Relaxed structures: Fm-3m NdSe(100) on P4mm PbTiO3(210)

2 cells of NdSe(100) on 1 of PbTiO3(210), with [011] along [001]; the film is strained by +3.4% and −1.9% in the plane and +0.1% along its normal. The learned potential PET-MAD placed the film on the substrate, for up to three pairs of terminations. DFT then relaxed up to 6 Å on each side of the interface, with the rest of the substrate held and the rest of the film rigid, and the same atoms of each slab alone.

The interface (8 Nd, 33 O, 11 Pb, 8 Se and 11 Ti atoms), relaxed in r2SCAN+rVV10:
71
Lattice="4.1329 0 0 0 8.7102 0 0 0 43.2" pbc="T T F"
O 2.487 1.316 6.547
Pb 0.225 5.2 6.954
O 0.367 2.899 7.593
O 2.536 7.063 7.558
Pb 3.989 0.124 7.741
Ti 2.187 2.605 7.713
O 2.481 4.507 8.06
O 0.429 6.029 9.131
Ti 2.269 6.264 9.168
O 2.516 1.748 9.297
O 2.512 7.815 10.201
Pb 0.052 3.524 10.281
Ti 2.203 0.833 11.005
O 0.447 0.874 11.048
O 2.556 5.167 10.969
O 2.542 2.613 11.87
Pb 0.016 6.968 11.87
O 2.542 0 12.741
O 0.443 4.355 12.741
Ti 2.231 4.355 12.741
Pb 0.016 1.742 13.612
O 2.542 6.097 13.612
O 2.542 3.484 14.483
O 0.443 7.839 14.483
Ti 2.231 7.839 14.483
O 2.542 0.871 15.354
Pb 0.016 5.226 15.354
O 0.443 2.613 16.225
Ti 2.231 2.613 16.225
O 2.542 6.968 16.225
Pb 0.016 0 17.096
O 2.542 4.355 17.096
O 2.542 1.742 17.967
O 0.443 6.097 17.967
Ti 2.231 6.097 17.967
Pb 0.016 3.484 18.838
O 2.542 7.839 18.838
O 0.443 0.871 19.709
Ti 2.231 0.871 19.709
O 2.542 5.226 19.709
Pb 4.124 6.993 20.5
O 2.542 2.616 20.667
Ti 2.284 4.374 21.433
O 2.594 8.705 21.447
O 0.429 4.381 21.582
Pb 0.079 1.611 22.246
O 2.565 6.127 22.361
Ti 2.29 7.833 23.241
O 2.468 3.683 23.364
O 0.457 7.87 23.424
Pb 0.178 5.065 23.825
O 2.554 0.943 23.942
Ti 2.318 2.497 24.834
O 2.492 7.229 25.002
O 0.395 2.8 25.052
Nd 0.413 7.666 25.98
Se 2.325 1.015 27.273
Se 2.271 5.457 27.337
Nd 0.186 3.284 27.356
Se 0.24 7.619 30.198
Nd 2.314 1.047 30.299
Se 0.237 3.259 30.297
Nd 2.305 5.47 30.304
Se 2.307 1.087 33.212
Nd 0.24 3.264 33.242
Se 2.307 5.442 33.212
Nd 0.24 7.62 33.242
Nd 2.307 1.088 36.117
Nd 2.307 5.444 36.117
Se 0.243 3.265 36.422
Se 0.243 7.62 36.422

The slab of P4mm PbTiO3(210) alone (33 O, 11 Pb and 11 Ti atoms), relaxed in r2SCAN+rVV10:
55
Lattice="4.1329 0 0 0 8.7102 0 0 0 32" pbc="T T F"
O 2.487 1.316 6.686
Pb 0.225 5.2 7.093
O 0.367 2.899 7.732
O 2.536 7.063 7.696
Pb 3.989 0.124 7.88
Ti 2.187 2.605 7.851
O 2.481 4.507 8.198
O 0.429 6.029 9.27
Ti 2.269 6.264 9.307
O 2.516 1.748 9.435
O 2.512 7.815 10.34
Pb 0.052 3.524 10.419
Ti 2.203 0.833 11.143
O 2.556 5.167 11.107
O 0.447 0.874 11.187
O 2.542 2.613 12.009
Pb 0.016 6.968 12.009
O 2.542 0 12.88
O 0.443 4.355 12.88
Ti 2.231 4.355 12.88
Pb 0.016 1.742 13.751
O 2.542 6.097 13.751
O 2.542 3.484 14.622
O 0.443 7.839 14.622
Ti 2.231 7.839 14.622
O 2.542 0.871 15.493
Pb 0.016 5.226 15.493
O 0.443 2.613 16.364
Ti 2.231 2.613 16.364
O 2.542 6.968 16.364
Pb 0.016 0 17.235
O 2.542 4.355 17.235
O 2.542 1.742 18.106
O 0.443 6.097 18.106
Ti 2.231 6.097 18.106
Pb 0.016 3.484 18.977
O 2.542 7.839 18.977
O 0.443 0.871 19.848
Ti 2.231 0.871 19.848
O 2.542 5.226 19.848
Pb 0.006 6.994 20.75
O 2.562 2.618 20.758
O 2.554 0.04 21.565
O 0.464 4.36 21.635
Ti 2.234 4.403 21.581
Pb 0.04 1.619 22.335
O 2.566 6.099 22.391
O 0.404 7.755 23.28
O 2.51 3.558 23.447
Ti 2.223 7.778 23.48
O 2.455 0.888 24.185
Pb 0.111 5.52 24.256
Ti 2.264 2.506 24.873
O 2.39 6.761 24.921
O 0.557 2.725 25.326

The strained slab of Fm-3m NdSe(100) alone (8 Nd and 8 Se atoms), relaxed in r2SCAN+rVV10:
16
Lattice="4.1329 0 0 0 8.7102 0 0 0 23.04" pbc="T T F"
Se 2.341 1.199 6.941
Se 2.341 5.555 6.941
Nd 0.274 3.377 7.335
Nd 0.274 7.732 7.335
Nd 2.34 1.197 10.028
Nd 2.341 5.552 10.028
Se 0.274 3.374 10.144
Se 0.274 7.73 10.143
Se 2.341 1.195 13.019
Nd 0.275 3.372 13.049
Se 2.341 5.55 13.019
Nd 0.275 7.727 13.049
Nd 2.341 1.196 15.923
Nd 2.341 5.551 15.923
Se 0.277 3.373 16.228
Se 0.277 7.728 16.228

The interface (8 Nd, 33 O, 11 Pb, 8 Se and 11 Ti atoms), relaxed in r2SCAN+rVV10:
71
Lattice="4.1329 0 0 0 8.7102 0 0 0 44.8" pbc="T T F"
O 0.549 2.516 7.191
Ti 2.258 2.722 7.648
O 2.388 7.176 7.583
Pb 0.102 8.415 8.235
O 2.443 4.346 8.322
Ti 2.212 6.16 9.027
O 2.506 1.66 9.069
O 0.398 6.185 9.227
O 2.563 7.834 10.121
Pb 0.036 3.622 10.179
Ti 2.231 0.823 10.925
O 0.466 0.871 10.884
O 2.557 5.187 10.943
O 2.568 2.607 11.76
Pb 0.001 6.95 11.752
O 2.542 0 12.662
O 0.443 4.355 12.662
Ti 2.231 4.355 12.662
Pb 0.016 1.742 13.533
O 2.542 6.097 13.533
O 2.542 3.484 14.405
O 0.443 7.839 14.405
Ti 2.231 7.839 14.405
O 2.542 0.871 15.276
Pb 0.016 5.226 15.276
O 0.443 2.613 16.147
Ti 2.231 2.613 16.147
O 2.542 6.968 16.147
Pb 0.016 0 17.018
O 2.542 4.355 17.018
O 2.542 1.742 17.889
O 0.443 6.097 17.889
Ti 2.231 6.097 17.889
Pb 0.016 3.484 18.76
O 2.542 7.839 18.76
O 0.443 0.871 19.631
Ti 2.231 0.871 19.631
O 2.542 5.226 19.631
O 2.542 2.615 20.527
Pb 4.131 6.972 20.527
O 2.559 8.709 21.343
O 0.455 4.357 21.364
Ti 2.213 4.386 21.354
Pb 0.036 1.649 22.149
O 2.576 6.088 22.238
O 2.499 3.547 23.171
Ti 2.236 7.767 23.181
O 0.433 7.854 23.176
O 2.578 0.849 23.932
Pb 3.958 5.299 24.284
Ti 2.199 2.587 24.687
O 2.533 6.97 24.825
O 0.416 2.343 24.867
Pb 0.016 0.126 25.652
O 2.545 3.92 25.944
Nd 2.337 3.967 28.117
Se 0.255 6.149 28.316
Se 0.267 1.811 28.441
Nd 2.296 8.316 28.488
Se 2.338 3.984 31.258
Se 2.338 8.338 31.349
Nd 0.268 1.795 31.409
Nd 0.273 6.164 31.391
Se 0.281 1.826 34.275
Nd 2.347 4.004 34.305
Se 0.281 6.181 34.275
Nd 2.347 8.359 34.305
Nd 0.281 1.828 37.179
Nd 0.281 6.183 37.179
Se 2.35 4.005 37.484
Se 2.35 8.36 37.484

The slab of P4mm PbTiO3(210) alone (33 O, 11 Pb and 11 Ti atoms), relaxed in r2SCAN+rVV10:
55
Lattice="4.1329 0 0 0 8.7102 0 0 0 32" pbc="T T F"
O 0.549 2.516 6.694
O 2.388 7.176 7.086
Ti 2.258 2.722 7.151
Pb 0.102 8.415 7.738
O 2.443 4.346 7.825
Ti 2.212 6.16 8.53
O 2.506 1.66 8.572
O 0.398 6.185 8.73
O 2.563 7.834 9.625
Pb 0.036 3.622 9.682
Ti 2.231 0.823 10.428
O 0.466 0.871 10.387
O 2.557 5.187 10.446
O 2.568 2.607 11.263
Pb 0.001 6.95 11.255
O 2.542 0 12.166
O 0.443 4.355 12.166
Ti 2.231 4.355 12.166
Pb 0.016 1.742 13.037
O 2.542 6.097 13.037
O 2.542 3.484 13.908
O 0.443 7.839 13.908
Ti 2.231 7.839 13.908
O 2.542 0.871 14.779
Pb 0.016 5.226 14.779
O 0.443 2.613 15.65
Ti 2.231 2.613 15.65
O 2.542 6.968 15.65
Pb 0.016 0 16.521
O 2.542 4.355 16.521
O 2.542 1.742 17.392
O 0.443 6.097 17.392
Ti 2.231 6.097 17.392
Pb 0.016 3.484 18.263
O 2.542 7.839 18.263
O 0.443 0.871 19.134
Ti 2.231 0.871 19.134
O 2.542 5.226 19.134
O 2.538 2.621 19.973
Pb 4.115 6.948 20.031
O 0.439 4.344 20.832
O 2.539 0.063 20.922
Ti 2.199 4.379 20.856
Pb 0.06 1.692 21.604
O 2.5 6.108 21.689
O 2.507 3.446 22.568
Ti 2.257 7.681 22.71
O 0.414 7.909 22.747
O 2.466 0.698 23.827
Pb 3.967 5.089 24.084
Ti 2.176 2.607 24.163
O 0.358 2.307 24.272
O 2.527 6.862 24.317
Pb 0.212 8.701 24.935
O 2.484 3.906 25.311
